Relaxed surfaces of Si2GaSe (P-3m1)

Miller indices refer to the conventional cell with roughly a = 3.8 Å, c = 14.2 Å. A slab's termination, or an adsorbate's site, needn't be the most stable one. Unless it was free, the lattice is the bulk crystal's, which may come from another functional.

A (0001) slab (2 Ga, 2 Se and 4 Si atoms), relaxed in r2SCAN+rVV10:
8
Lattice="3.8131 0 0 -1.9065 3.3022 0 0 0 24.9041" pbc="T T F"
Se 0 2.201 6.979
Ga 1.907 1.101 8.101
Si 1.907 1.101 10.491
Si 0 0 11.275
Si 0 0 13.629
Si 0 2.201 14.413
Ga 0 2.201 16.803
Se 1.907 1.101 17.925
